Relaxed structures from a DFT study of one He atom in amorphous InGaZnO4

They can include metastable forms, forms that only their symmetry keeps from distorting, and reference structures, such as a clean host or a free molecule. Many lattices were held, and may come from another functional. Learned potentials proposed many of the starting structures, and made any amorphous part.

A cell of the film with one added He (15 Ga, 1 He, 15 In, 60 O and 15 Zn atoms), relaxed in r2SCAN+rVV10:
106
Lattice="10.9419 -0.1545 -0.3054 -0.1543 10.8275 0.1585 -0.3011 0.157 10.7519" pbc="T T T"
Zn 6.937 0.811 -0.075
In 5.333 5.456 0.096
O 7.468 9.77 0.059
O 1.816 9.318 0.402
O 0.329 3.489 0.573
Zn 5.623 8.616 0.626
O 1.826 5.933 0.855
In 10.159 1.207 0.964
O 8.676 7.23 0.983
Ga 2.908 10.743 1.01
He 0.084 7.683 1.079
O 2.956 1.891 1.243
O 4.34 7.08 1.151
O 4.64 10.235 1.28
O 6.299 1.829 1.421
Ga 4.686 2.76 1.449
Ga 8.454 9.043 1.546
O 9.129 3.083 1.619
O 10.008 10.048 1.652
O 4.817 4.533 2.152
O 6.783 8.949 2.454
In 0.144 4.071 2.588
In 3.081 6.028 2.565
Zn 7.735 2.503 2.747
Ga 8.89 6.485 2.69
In 5.863 0.039 2.784
O 2.163 10.498 2.823
O 0.247 1.96 3.15
In 0.509 9.155 3.178
In 2.388 1.716 3.258
O 7.168 6.269 3.262
O 2.029 7.674 3.343
O 9.56 8.125 3.324
O 4.513 1.672 3.424
O 2.133 4.212 3.395
O 10.154 5.377 3.353
O 7.695 0.663 3.496
Ga 5.803 5.011 3.686
Ga 6.321 7.89 3.908
O 4.814 6.678 4.036
O 6.87 3.57 4.061
Zn 3.106 9.095 4.065
O 4.962 9.398 4.476
In 10.727 1.748 4.954
In 5.521 2.386 5.107
O 4.565 4.298 5.174
Zn 9.436 8.652 5.226
O 9.694 10.548 5.236
Ga 8.156 0.463 5.334
O 2.045 1.903 5.29
Zn 10.293 5.591 5.314
O 1.522 9.508 5.327
O 8.778 2.265 5.427
O 7.443 8.137 5.43
In 2.431 4.032 5.539
O 6.281 0.546 5.823
Zn 4.145 6.662 5.814
O 0.289 4.037 5.9
O 8.434 5.333 6.08
O 10.479 7.318 6.257
Ga 4.984 9.809 6.347
O 2.383 5.999 6.384
In 1.84 0.258 6.634
Ga 8.251 3.59 6.573
Ga 7.452 6.77 6.68
O 3.796 8.283 6.843
In 1.601 7.965 6.895
O 3.917 0.213 6.988
O 6.51 3.085 7.032
Zn 5.17 4.476 7.21
O 5.709 6.314 7.154
O 0.304 1.527 7.371
O 8.32 0.284 7.459
O 3.494 3.578 7.523
Zn 6.657 1.229 7.719
Zn 0.223 3.473 7.761
O 6.018 9.181 7.787
O 9.287 3.294 8.11
Zn 2.579 5.269 8.271
O 8.177 7.306 8.305
Zn 10.175 7.312 8.338
O 1.418 9.641 8.27
Zn 9.684 1.274 8.429
Ga 4.964 7.726 8.478
In 7.822 9.424 8.853
O 1.069 6.847 8.979
Ga 3.865 10.653 8.978
O 5.425 1.081 9.133
Zn 3.984 2.522 9.06
O 1.329 4.08 9.176
O 3.823 6.356 9.2
O 9.847 9.054 9.242
O 4.003 8.986 9.64
O 2.796 0.914 9.704
Ga 0.444 10.158 9.792
O 9.618 5.653 9.867
O 6.142 7.433 10.044
O 8.414 1.643 10.129
Ga 7.868 6.582 10.102
O 0.107 1.051 10.218
In 8.672 3.724 10.215
O 7 4.944 10.328
Ga 0.474 5.326 10.329
Zn 1.503 2.508 10.398
O 4.243 3.699 10.503
In 2.463 7.689 10.463

A cell of the film with one added He (15 Ga, 1 He, 15 In, 60 O and 15 Zn atoms), relaxed in r2SCAN+rVV10:
106
Lattice="10.9419 -0.1545 -0.3054 -0.1543 10.8275 0.1585 -0.3011 0.157 10.7519" pbc="T T T"
Zn 6.955 0.832 -0.064
O 7.391 9.766 0.042
In 5.327 5.423 0.081
O 1.696 9.266 0.48
O 0.316 3.536 0.571
Zn 5.569 8.597 0.646
O 1.634 6.069 0.939
In 10.158 1.22 0.953
O 8.696 7.207 1.004
Ga 2.906 10.764 0.988
O 4.291 7.035 1.142
O 2.939 1.891 1.248
O 4.607 10.215 1.299
O 6.296 1.814 1.439
O 9.937 10.02 1.446
Ga 4.683 2.754 1.509
Ga 8.374 9.039 1.498
O 9.11 3.027 1.579
He 7.47 4.716 1.75
O 4.854 4.544 2.163
In 0.573 8.906 2.385
O 6.738 8.923 2.452
In 0.115 4.097 2.585
In 3.065 6.021 2.578
In 5.827 0.029 2.801
Zn 7.77 2.438 2.788
Ga 8.891 6.575 2.787
O 2.066 10.483 2.774
O 0.235 1.994 3.141
In 2.346 1.675 3.255
O 1.976 7.669 3.306
O 9.754 8.163 3.26
O 4.487 1.706 3.409
O 2.121 4.228 3.392
O 10.071 5.335 3.385
O 7.707 0.592 3.479
O 7.19 6.351 3.451
Ga 5.814 5.03 3.719
Ga 6.197 7.934 3.941
O 6.875 3.564 4.045
O 4.741 6.656 4.022
Zn 2.887 9.162 4.134
O 4.794 9.441 4.431
In 10.757 1.78 4.975
Zn 10.361 8.857 5.007
In 5.535 2.372 5.104
O 4.593 4.293 5.202
O 9.778 10.63 5.237
Ga 8.196 0.407 5.318
O 2.06 1.889 5.296
Zn 10.312 5.618 5.326
O 8.78 2.26 5.392
In 2.458 4.019 5.53
O 1.484 9.475 5.521
O 7.008 8.283 5.58
O 6.307 0.515 5.788
Zn 4.2 6.611 5.85
O 0.314 4.053 5.91
O 8.441 5.387 6.097
O 10.579 7.327 6.251
Ga 5.068 9.739 6.316
O 2.434 5.957 6.428
Ga 8.26 3.614 6.519
Ga 7.422 6.833 6.636
In 1.896 0.286 6.731
O 3.865 8.238 6.879
O 3.965 0.166 6.987
O 6.538 3.062 7.002
In 1.704 7.912 7.042
O 5.72 6.279 7.228
Zn 5.211 4.438 7.267
O 8.348 0.273 7.421
O 0.35 1.559 7.417
O 3.53 3.512 7.546
Zn 6.676 1.212 7.69
Zn 0.236 3.513 7.775
O 5.91 9.327 7.977
O 9.293 3.303 8.067
Zn 2.643 5.182 8.282
O 8.145 7.362 8.283
Zn 10.146 7.358 8.28
O 1.427 9.631 8.343
Zn 9.696 1.291 8.398
Ga 4.967 7.712 8.517
In 7.821 9.455 8.852
O 1.037 6.86 9.001
Ga 3.996 10.604 8.968
O 5.463 1.113 9.135
Zn 3.987 2.474 9.109
O 1.33 4.114 9.208
O 3.795 6.342 9.222
O 9.835 9.061 9.269
O 2.841 0.82 9.72
O 3.945 8.948 9.694
O 9.574 5.654 9.82
Ga 0.42 10.187 9.789
O 8.428 1.625 10.074
O 6.96 4.922 10.128
Ga 7.858 6.575 10.071
O 6.126 7.408 10.094
O 0.147 1.082 10.235
In 8.647 3.712 10.158
Ga 0.432 5.371 10.335
Zn 1.509 2.557 10.431
O 4.19 3.68 10.545
In 2.432 7.658 10.467

A cell of the film with one added He (15 Ga, 1 He, 15 In, 60 O and 15 Zn atoms), relaxed in r2SCAN+rVV10:
106
Lattice="10.9419 -0.1545 -0.3054 -0.1543 10.8275 0.1585 -0.3011 0.157 10.7519" pbc="T T T"
Zn 6.94 0.82 -0.088
O 7.412 9.775 0.024
In 5.364 5.443 0.139
O 1.691 9.267 0.485
O 0.307 3.565 0.576
Zn 5.586 8.612 0.629
O 1.66 6.075 0.94
In 10.147 1.233 0.983
O 8.819 7.298 0.98
Ga 2.893 10.763 1.007
O 2.923 1.9 1.244
O 4.31 7.055 1.165
O 4.599 10.215 1.292
O 6.28 1.808 1.417
Ga 4.67 2.748 1.471
Ga 8.391 9.08 1.504
O 9.955 10.044 1.475
O 9.131 3.067 1.631
O 4.813 4.525 2.156
In 0.568 8.897 2.403
O 6.749 8.937 2.436
In 0.125 4.101 2.609
In 3.069 6.018 2.584
Zn 7.731 2.471 2.738
Ga 8.911 6.57 2.735
In 5.824 0.016 2.797
O 2.067 10.481 2.787
O 0.241 1.993 3.149
O 7.169 6.314 3.244
In 2.347 1.679 3.261
O 1.985 7.663 3.314
O 9.75 8.163 3.273
O 4.481 1.679 3.394
O 2.12 4.226 3.401
O 10.105 5.373 3.383
O 7.696 0.619 3.463
Ga 5.824 5.016 3.668
Ga 6.235 7.897 3.9
O 6.876 3.569 4.033
O 4.777 6.635 4.026
Zn 2.887 9.16 4.143
O 4.804 9.409 4.43
In 10.742 1.78 4.979
Zn 10.318 8.839 5.027
In 5.535 2.359 5.066
O 4.567 4.266 5.168
O 9.763 10.625 5.247
Ga 8.183 0.41 5.304
O 2.042 1.885 5.3
Zn 10.298 5.618 5.327
O 8.77 2.253 5.399
In 2.439 4.014 5.541
O 7.125 8.204 5.492
O 1.467 9.463 5.525
O 6.291 0.492 5.763
Zn 4.195 6.619 5.836
O 0.297 4.051 5.918
O 8.427 5.361 6.073
O 10.575 7.316 6.27
Ga 5.023 9.742 6.31
O 2.444 5.949 6.439
Ga 8.244 3.597 6.526
Ga 7.435 6.815 6.64
In 1.857 0.281 6.717
O 6.509 3.038 6.949
O 3.852 8.228 6.878
O 3.938 0.162 6.978
In 1.698 7.907 7.051
Zn 5.175 4.426 7.17
O 5.726 6.257 7.22
O 8.319 0.296 7.436
O 0.322 1.56 7.428
O 3.515 3.501 7.54
Zn 6.61 1.179 7.66
Zn 0.206 3.516 7.786
O 5.947 9.261 7.895
O 9.259 3.322 8.094
Zn 2.672 5.181 8.303
O 8.144 7.339 8.292
Zn 10.15 7.331 8.297
Zn 9.654 1.31 8.43
O 1.47 9.647 8.363
Ga 4.987 7.696 8.51
In 7.822 9.444 8.826
O 1.074 6.872 9.005
Ga 3.909 10.598 8.963
O 5.418 1.064 9.122
Zn 3.949 2.465 9.107
O 1.329 4.113 9.203
O 3.829 6.333 9.248
O 9.845 9.07 9.228
He 6.398 3.218 9.305
O 2.801 0.83 9.735
O 3.97 8.946 9.681
O 9.613 5.692 9.78
Ga 0.419 10.198 9.79
O 8.418 1.674 10.125
Ga 7.901 6.63 10.134
O 6.149 7.423 10.084
O 0.119 1.087 10.244
In 8.706 3.76 10.237
Ga 0.462 5.388 10.331
Zn 1.477 2.552 10.428
O 4.218 3.693 10.518
In 2.46 7.667 10.477
O 7.087 5.017 10.572

A cell of the film with one added He (15 Ga, 1 He, 15 In, 60 O and 15 Zn atoms), relaxed in r2SCAN+rVV10:
106
Lattice="10.9419 -0.1545 -0.3054 -0.1543 10.8275 0.1585 -0.3011 0.157 10.7519" pbc="T T T"
Zn 6.964 0.841 -0.069
In 5.335 5.437 0.133
O 7.403 9.779 0.088
O 1.697 9.268 0.464
O 0.317 3.536 0.573
Zn 5.579 8.611 0.651
O 1.621 6.071 0.95
In 10.169 1.254 0.968
O 8.742 7.252 0.996
Ga 2.91 10.763 0.967
O 2.94 1.894 1.227
O 4.284 7.053 1.175
O 4.61 10.222 1.294
O 6.282 1.824 1.422
O 9.954 10.052 1.448
Ga 4.674 2.754 1.469
O 9.112 3.104 1.597
Ga 8.397 9.064 1.563
O 4.828 4.524 2.157
In 0.563 8.91 2.349
O 6.737 8.926 2.471
In 0.118 4.126 2.587
In 3.043 6.033 2.592
Zn 7.733 2.499 2.731
In 5.83 0.031 2.797
Ga 8.874 6.56 2.758
O 2.059 10.491 2.751
O 0.244 2.019 3.133
In 2.351 1.678 3.24
O 9.699 8.188 3.241
O 7.147 6.315 3.337
O 1.942 7.684 3.308
O 7.721 0.631 3.421
O 4.485 1.688 3.405
O 2.117 4.241 3.398
O 10.09 5.377 3.389
Ga 5.798 4.994 3.701
Ga 6.144 7.891 3.898
O 4.711 6.613 4.028
O 6.868 3.55 4.06
Zn 2.877 9.182 4.115
O 4.778 9.43 4.402
Zn 10.449 8.874 4.941
In 5.525 2.337 5.103
O 4.586 4.261 5.206
O 9.79 10.646 5.178
Ga 8.217 0.447 5.253
In -0.167 1.941 5.276
O 2.069 1.89 5.284
Zn 10.312 5.631 5.33
O 8.798 2.272 5.395
In 2.451 4.019 5.534
O 1.504 9.488 5.525
O 6.84 8.192 5.594
O 6.349 0.474 5.755
O 0.308 4.059 5.907
Zn 4.218 6.585 5.873
O 8.421 5.391 6.089
O 10.61 7.332 6.233
Ga 5.123 9.672 6.292
O 2.447 5.945 6.45
Ga 8.253 3.613 6.52
In 1.932 0.305 6.738
Ga 7.374 6.795 6.679
He 8.893 9.006 6.687
O 3.886 8.216 6.891
O 4.007 0.143 6.957
O 6.534 3.036 6.993
In 1.719 7.909 7.051
Zn 5.183 4.385 7.26
O 5.698 6.219 7.294
O 0.36 1.564 7.41
O 8.361 0.28 7.456
O 3.501 3.48 7.545
Zn 6.684 1.183 7.671
Zn 0.227 3.519 7.771
O 5.923 9.319 7.997
O 9.281 3.317 8.074
Zn 2.666 5.169 8.303
O 8.125 7.346 8.306
Zn 10.137 7.331 8.279
O 1.429 9.639 8.328
Zn 9.698 1.306 8.411
Ga 4.963 7.703 8.545
In 7.822 9.463 8.906
Ga 4.025 10.591 8.943
O 1.041 6.865 9.007
O 5.478 1.108 9.125
Zn 3.987 2.455 9.111
O 1.323 4.116 9.205
O 3.788 6.34 9.265
O 9.84 9.042 9.267
O 2.858 0.81 9.698
O 3.944 8.949 9.698
O 9.582 5.666 9.803
Ga 0.414 10.184 9.773
O 8.44 1.65 10.111
Ga 7.867 6.596 10.115
O 6.124 7.416 10.116
O 0.149 1.081 10.226
In 8.661 3.735 10.185
Ga 0.437 5.377 10.33
Zn 1.502 2.555 10.414
O 6.997 4.952 10.35
O 4.203 3.695 10.515
In 2.434 7.658 10.477

A cell of the film with one added He (15 Ga, 1 He, 15 In, 60 O and 15 Zn atoms), relaxed in r2SCAN+rVV10:
106
Lattice="10.9419 -0.1545 -0.3054 -0.1543 10.8275 0.1585 -0.3011 0.157 10.7519" pbc="T T T"
Zn 6.969 0.827 -0.074
In 5.328 5.419 0.13
O 7.394 9.76 0.074
O 1.695 9.26 0.447
O 0.306 3.534 0.572
Zn 5.576 8.596 0.649
Ga 2.92 10.753 0.941
In 10.168 1.249 0.952
O 1.598 6.061 0.956
O 8.721 7.238 0.984
O 2.941 1.882 1.209
O 4.282 7.037 1.18
O 4.619 10.212 1.285
O 6.291 1.814 1.417
O 9.948 10.054 1.422
Ga 4.679 2.74 1.47
Ga 8.399 9.059 1.54
O 9.103 3.091 1.582
O 4.841 4.511 2.157
In 0.573 8.901 2.312
O 6.752 8.917 2.483
In 0.103 4.117 2.59
In 3.035 6.018 2.593
Zn 7.739 2.488 2.735
Ga 8.879 6.559 2.74
O 2.058 10.486 2.726
In 5.836 0.025 2.786
O 0.234 2.006 3.131
In 2.344 1.668 3.223
O 9.772 8.172 3.19
O 1.948 7.677 3.294
O 7.725 0.622 3.422
O 4.483 1.688 3.385
O 2.108 4.224 3.392
O 10.055 5.351 3.404
O 7.156 6.337 3.384
Ga 5.806 4.99 3.703
Ga 6.091 7.896 3.895
O 4.695 6.586 4.031
O 6.877 3.546 4.066
Zn 2.87 9.18 4.093
O 4.762 9.429 4.367
Zn 10.519 8.877 4.926
He 8.648 7.585 5.045
In 5.528 2.315 5.09
O 4.584 4.238 5.212
O 9.777 10.6 5.191
Ga 8.216 0.42 5.258
In -0.166 1.905 5.274
O 2.068 1.869 5.271
Zn 10.319 5.612 5.345
O 8.802 2.249 5.387
In 2.446 3.996 5.528
O 1.535 9.485 5.524
O 6.346 0.444 5.74
O 6.631 8.175 5.679
O 0.302 4.039 5.902
Zn 4.218 6.546 5.885
O 8.399 5.39 6.111
O 10.639 7.327 6.229
Ga 5.149 9.613 6.279
Ga 8.249 3.599 6.5
O 2.441 5.918 6.453
In 1.961 0.3 6.748
Ga 7.307 6.762 6.712
O 4.026 0.113 6.943
O 3.888 8.183 6.904
O 6.537 3.006 6.977
In 1.735 7.896 7.057
Zn 5.17 4.326 7.275
O 5.663 6.164 7.345
O 8.369 0.242 7.419
O 0.364 1.546 7.4
O 3.479 3.442 7.55
Zn 6.685 1.153 7.653
Zn 0.224 3.5 7.766
O 9.275 3.294 8.057
O 5.88 9.346 8.052
Zn 10.135 7.358 8.244
Zn 2.664 5.141 8.303
O 8.118 7.36 8.282
O 1.41 9.624 8.311
Zn 9.696 1.286 8.39
Ga 4.935 7.685 8.564
In 7.822 9.453 8.884
Ga 4.085 10.556 8.926
O 1.02 6.861 9.015
O 5.494 1.11 9.118
Zn 3.969 2.419 9.123
O 1.305 4.111 9.203
O 3.76 6.32 9.282
O 9.836 9.043 9.266
O 2.88 0.768 9.674
O 3.922 8.928 9.711
O 9.56 5.655 9.784
Ga 0.418 10.183 9.757
O 8.442 1.632 10.087
Ga 7.858 6.581 10.101
O 6.115 7.395 10.11
O 0.158 1.081 10.21
In 8.651 3.719 10.167
O 6.987 4.936 10.329
Ga 0.418 5.383 10.319
Zn 1.491 2.567 10.424
O 4.2 3.676 10.512
In 2.42 7.639 10.487

A cell of the film with one added He (15 Ga, 1 He, 15 In, 60 O and 15 Zn atoms), relaxed in r2SCAN+rVV10:
106
Lattice="10.9419 -0.1545 -0.3054 -0.1543 10.8275 0.1585 -0.3011 0.157 10.7519" pbc="T T T"
Zn 6.927 0.829 -0.079
In 5.334 5.454 0.119
O 7.395 9.784 0.052
O 1.686 9.286 0.495
O 0.308 3.541 0.585
Zn 5.584 8.629 0.64
O 1.663 6.06 0.935
In 10.16 1.293 0.977
O 8.769 7.299 0.966
Ga 2.883 10.787 1.026
O 4.3 7.065 1.156
O 2.913 1.924 1.263
O 4.576 10.212 1.324
O 6.243 1.8 1.422
O 9.956 10.091 1.439
Ga 4.652 2.767 1.488
Ga 8.399 9.102 1.536
O 9.093 3.151 1.627
O 4.819 4.546 2.157
In 0.557 8.945 2.413
O 6.738 8.94 2.45
In 0.14 4.167 2.585
In 3.07 6.046 2.589
Zn 7.684 2.451 2.692
Ga 8.935 6.605 2.721
In 5.799 0.019 2.827
O 2.043 10.522 2.801
O 0.205 2.057 3.163
O 9.673 8.262 3.234
In 2.325 1.722 3.272
O 10.326 5.601 3.313
O 7.213 6.283 3.276
O 1.996 7.711 3.291
O 4.46 1.689 3.43
O 2.138 4.242 3.404
O 7.674 0.631 3.485
Ga 5.822 5.011 3.684
Ga 6.274 7.89 3.912
O 6.826 3.525 4.022
He 9.065 3.905 4.029
O 4.802 6.651 4.026
Zn 2.884 9.195 4.149
O 4.8 9.423 4.464
In 10.707 1.799 4.988
Zn 10.275 8.858 5.023
In 5.506 2.372 5.117
O 4.572 4.296 5.2
Ga 8.156 0.413 5.33
O 2.017 1.911 5.309
Zn 10.33 5.659 5.311
O 9.741 10.644 5.253
O 8.74 2.229 5.509
In 2.436 4.034 5.545
O 7.197 8.211 5.477
O 1.446 9.484 5.52
O 6.274 0.521 5.805
Zn 4.19 6.642 5.833
O 0.277 4.074 5.908
O 8.447 5.36 6.075
O 10.56 7.351 6.266
Ga 4.994 9.776 6.334
O 2.425 5.977 6.426
Ga 8.236 3.613 6.594
Ga 7.451 6.823 6.637
In 1.836 0.299 6.716
O 3.831 8.25 6.884
O 3.914 0.194 6.996
O 6.501 3.076 7.043
In 1.684 7.937 7.05
Zn 5.174 4.468 7.231
O 5.726 6.298 7.205
O 0.312 1.577 7.428
O 8.311 0.285 7.473
O 3.503 3.532 7.546
Zn 6.635 1.208 7.704
Zn 0.211 3.528 7.779
O 5.947 9.263 7.886
O 9.281 3.331 8.128
Zn 2.639 5.212 8.295
O 8.149 7.343 8.295
Zn 10.145 7.353 8.307
Zn 9.655 1.31 8.432
O 1.466 9.671 8.375
Ga 4.974 7.72 8.508
In 7.806 9.441 8.861
O 1.054 6.884 9.005
Ga 3.88 10.627 8.981
O 5.41 1.085 9.135
Zn 3.999 2.503 9.099
O 1.319 4.129 9.204
O 3.811 6.356 9.232
O 9.839 9.082 9.234
O 3.962 8.97 9.687
O 2.797 0.866 9.761
O 9.592 5.686 9.825
Ga 0.407 10.213 9.804
O 8.4 1.676 10.141
Ga 7.87 6.618 10.11
O 6.134 7.44 10.085
O 0.114 1.108 10.232
In 8.652 3.758 10.216
O 6.993 4.978 10.344
Ga 0.442 5.382 10.337
Zn 1.5 2.557 10.41
O 4.2 3.705 10.53
In 2.444 7.684 10.478

A cell of the film with one added He (15 Ga, 1 He, 15 In, 60 O and 15 Zn atoms), relaxed in r2SCAN+rVV10:
106
Lattice="10.7623 0.0658 0.0979 0.0632 10.8061 0.1781 0.0955 0.1814 10.9394" pbc="T T T"
In 1.576 4.707 0.124
In 9.933 1.977 0.248
O 7.652 8.458 0.356
O 2.811 10.579 0.406
O 3.434 2.387 0.533
In 6.439 4.616 0.541
O 8.527 0.455 0.734
O 6.294 2.562 0.796
O 0.207 6.229 0.996
O 0.064 8.909 0.973
Ga 4.032 0.752 1.139
In 3.779 6.835 1.069
Ga 9.458 5.167 1.293
O 10.573 3.623 1.44
O 5.655 10.671 1.558
O 2.866 4.91 1.755
O 5.805 6.238 1.835
O 0.151 0.876 1.883
Zn 7.38 7.499 1.98
In 1.608 10.046 2.041
O 2.595 8.137 2.27
O 7.89 4.033 2.396
Zn 3.375 3.041 2.486
Ga 6.76 2.543 2.579
O 8.877 6.412 2.647
Zn 10.649 7.548 2.714
O 3.196 0.987 2.781
In 9.119 10.696 2.879
He 5.098 8.13 3.029
O 7.547 9.097 3.207
In 0.109 2.487 3.309
O 5.195 3.284 3.339
O 7.327 1.083 3.535
Zn 2.015 5.2 3.549
Zn 5.349 5.367 3.493
Zn 6.09 10.375 3.466
Ga 8.397 5.127 3.94
O 1.933 3.274 3.964
O 10.018 9.047 3.996
O 3.708 5.946 4.2
O 0.92 6.657 4.164
Zn 2.68 7.909 4.175
O 1.703 9.975 4.294
Ga 3.185 0.168 4.438
O 9.85 4.121 4.429
O 9.932 0.957 4.47
O 4.668 9.835 4.537
O 6.773 5.008 4.852
Ga 8.205 8.569 4.9
Zn 5.55 3.342 5.276
O 8.865 6.803 5.326
Ga 10.828 10.15 5.433
Zn 8.135 1.121 5.485
O 6.503 7.978 5.587
Ga 10.68 6.813 5.807
O 3.495 1.196 5.874
Zn 2.491 2.821 5.859
O 3.429 7.965 5.925
Zn 3.85 5.826 6.084
O 8.735 9.907 6.147
Ga 5.028 8.968 6.195
O 6.646 2.205 6.331
Zn 9.998 3.886 6.311
O 4.104 3.781 6.498
In 7.115 6.256 6.586
O 0.505 8.258 6.587
O 9.062 2.28 6.862
O 6.077 10.365 6.9
O 0.957 3.046 7.029
O 0.597 10.723 7.023
O 10.569 5.571 7.155
In 5.026 1.246 7.41
O 5.253 6.033 7.515
O 2.524 5.772 7.571
O 8.045 4.804 7.765
In 2.482 7.8 7.784
Ga 7.639 3.002 7.925
In 10.512 1.502 8.115
Ga 1.244 4.556 8.105
In 7.682 9.727 8.057
O 4.366 8.741 8.181
Ga 10.837 9.319 8.272
O 7.551 7.602 8.372
In 4.486 4.344 8.584
O 3.6 0.913 8.826
O 5.96 2.81 8.819
In 9.268 6.034 9.013
O 9.476 10.373 9.038
In 5.6 7.352 9.186
O 1.663 9.109 9.224
O 2.605 3.755 9.346
O 10.292 7.802 9.427
O 8.725 2.426 9.485
O 0.146 4.725 9.594
O 6.599 10.752 9.648
Zn 3.513 9.868 9.669
O 0.788 1.569 9.808
Ga 2.596 1.915 9.968
Zn 7.109 1.601 10.345
O 5.071 5.596 10.252
O 2.458 6.838 10.402
Ga 0.873 7.822 10.659
O 8.357 5.519 10.845
O 4.879 8.539 10.824
Zn 9.315 9.732 10.922
Ga 6.288 9.719 11.147

A cell of the film with one added He (15 Ga, 1 He, 15 In, 60 O and 15 Zn atoms), relaxed in r2SCAN+rVV10:
106
Lattice="10.7623 0.0658 0.0979 0.0632 10.8061 0.1781 0.0955 0.1814 10.9394" pbc="T T T"
In 1.585 4.722 0.116
In 9.929 1.988 0.254
O 7.666 8.461 0.362
O 2.824 10.6 0.379
O 3.446 2.395 0.515
In 6.442 4.629 0.591
O 8.526 0.461 0.733
O 6.29 2.563 0.796
O 0.22 6.245 0.997
O 0.079 8.924 0.987
Ga 4.061 0.765 1.108
In 3.787 6.857 1.093
Ga 9.471 5.188 1.289
O 10.566 3.636 1.441
O 5.672 10.673 1.545
O 2.864 4.926 1.751
O 0.152 0.885 1.88
O 5.79 6.285 1.883
Zn 7.367 7.51 1.994
In 1.629 10.076 2.044
O 2.633 8.179 2.283
O 7.864 4.028 2.402
Zn 3.371 3.046 2.469
Ga 6.744 2.523 2.584
O 8.876 6.411 2.648
O 3.202 0.968 2.739
Zn 10.652 7.56 2.728
In 9.102 10.702 2.878
O 7.546 9.084 3.214
In 0.109 2.494 3.302
O 5.182 3.294 3.326
Zn 6.054 10.303 3.449
O 7.279 1.051 3.537
Zn 2.012 5.211 3.548
Zn 5.362 5.382 3.534
O 1.937 3.276 3.948
Ga 8.393 5.121 3.938
O 10.013 9.061 4.002
O 3.705 5.95 4.206
O 0.93 6.674 4.162
Zn 2.771 7.919 4.177
O 1.705 10.024 4.312
Ga 3.223 0.17 4.399
O 9.858 4.129 4.417
O 9.905 0.97 4.453
O 4.613 9.708 4.484
O 6.781 4.982 4.867
Ga 8.202 8.561 4.908
Zn 5.494 3.28 5.264
O 8.873 6.805 5.334
Ga 10.819 10.169 5.42
Zn 8.125 1.129 5.475
O 6.499 7.951 5.583
O 3.663 1.307 5.718
Ga 10.694 6.823 5.81
Zn 2.501 2.827 5.85
O 3.42 7.914 5.973
Zn 3.85 5.819 6.101
O 8.701 9.917 6.139
Ga 5.017 8.915 6.199
O 6.644 2.2 6.335
Zn 10.014 3.887 6.296
O 4.101 3.802 6.513
In 7.117 6.237 6.591
O 0.517 8.261 6.601
O 9.054 2.303 6.848
O 6.033 10.338 6.88
O 0.967 3.025 7.019
He 2.772 10.204 7.049
O 0.515 10.746 7.016
O 10.581 5.565 7.15
In 5.042 1.241 7.418
O 5.265 6.023 7.542
O 2.533 5.738 7.603
O 8.047 4.809 7.787
Ga 7.631 3.012 7.916
In 2.488 7.749 7.857
In 7.664 9.724 8.042
In 10.466 1.51 8.132
Ga 1.239 4.528 8.107
O 4.376 8.701 8.215
Ga 10.829 9.322 8.267
O 7.562 7.602 8.372
In 4.481 4.342 8.606
O 3.559 0.91 8.771
O 5.957 2.802 8.82
In 9.272 6.039 9.019
O 9.455 10.36 9.042
In 5.625 7.332 9.212
O 1.658 9.128 9.223
O 2.596 3.741 9.357
O 10.303 7.8 9.434
O 8.726 2.418 9.475
O 0.143 4.721 9.598
O 6.583 10.759 9.632
Zn 3.533 9.862 9.666
O 0.774 1.565 9.809
Ga 2.585 1.895 9.966
Zn 7.105 1.609 10.341
O 5.076 5.588 10.288
O 2.468 6.863 10.399
Ga 0.879 7.843 10.666
O 4.896 8.539 10.837
O 8.353 5.528 10.855
Zn 9.326 9.736 10.925
Ga 6.304 9.719 11.137
